Relaxed structures: In0.125Ga0.875As/AlAs on In0.125Ga0.875As(001)

Each layer is strained to the substrate's lattice, and an alloy is one quasirandom cell.

A superlattice of the two layers (Al24As48Ga20In4), relaxed in r2SCAN:
96
Lattice="8.0681 0 0 0 8.0681 0 0 0 34.0047" pbc="T T T"
Ga 0.023 4.058 0.703
Ga 4.014 4.054 0.713
Ga 4.009 8.047 0.715
In 0.024 8.052 0.701
As 6.056 4.13 2.069
As 5.96 7.971 2.149
As 2.105 0.002 2.245
As 2.017 4.037 2.164
Ga 2.035 2.035 3.615
In 6.041 2.037 3.594
Ga 2.031 6.037 3.611
Ga 6.036 6.033 3.6
As 4.036 6.036 5.031
As 8.066 6.05 5.009
As 0.089 2.017 5.087
As 3.95 2.025 5.109
Ga 0.016 4.049 6.452
Ga 4.021 4.048 6.454
Ga 0.015 8.052 6.454
Ga 4.02 8.05 6.458
As 6.039 4.034 7.832
As 6.051 0 7.855
As 2.03 4.047 7.855
As 2.017 8.056 7.877
Ga 2.031 2.033 9.257
Ga 6.036 2.032 9.255
Ga 2.03 6.037 9.256
Ga 6.034 6.037 9.252
As 0 2.106 10.622
As 0.009 5.967 10.6
As 4.034 2.016 10.7
As 4.019 6.053 10.678
Ga 4.021 4.048 12.098
Ga 0.018 4.051 12.095
In 0.02 8.058 12.114
Ga 4.016 8.054 12.108
As 2.021 4.034 13.545
As 6.053 4.122 13.465
As 2.113 0.005 13.639
As 5.954 7.979 13.56
Ga 2.042 2.04 15.006
In 6.034 2.043 15.01
Ga 2.038 6.032 14.995
Ga 6.031 6.028 14.993
As 0.001 6.046 16.39
As 4.034 6.025 16.434
As 0.1 2.02 16.486
As 3.94 2.036 16.531
Al 0.021 4.054 17.839
Al 0.021 8.046 17.831
Al 4.016 8.045 17.844
Al 4.015 4.053 17.885
As 6.063 4.037 19.238
As 6.056 8.063 19.222
As 2.006 4.057 19.282
As 2.014 8.043 19.264
Al 2.013 2.012 20.646
Al 6.055 2.013 20.635
Al 6.055 6.053 20.643
Al 2.013 6.054 20.689
As 4.037 2.015 22.043
As 8.065 2.014 22.048
As 4.046 6.051 22.06
As 8.056 6.052 22.066
Al 4.038 0.003 23.455
Al 8.064 0.003 23.456
Al 4.038 4.03 23.455
Al 8.064 4.03 23.457
As 2.015 0 24.851
As 6.053 0.001 24.857
As 2.016 4.033 24.857
As 6.051 4.032 24.863
Al 2.013 2.013 26.257
Al 6.054 2.013 26.259
Al 2.013 6.054 26.258
Al 6.054 6.054 26.259
As 4.035 2.005 27.648
As 8.065 2.014 27.666
As 4.034 6.062 27.654
As 8.067 6.054 27.671
Al 4.037 4.03 29.026
Al 4.036 0.004 29.071
Al 8.064 0.004 29.079
Al 8.064 4.03 29.068
As 2.04 4.023 30.433
As 2.019 0.011 30.476
As 6.047 0.004 30.493
As 6.026 4.031 30.45
Al 2.035 6.032 31.83
Al 2.036 2.037 31.875
Al 6.029 2.037 31.883
Al 6.028 6.033 31.871
As 0.002 2.115 33.228
As 0.019 5.958 33.185
As 4.029 2.017 33.323
As 4.008 6.05 33.28
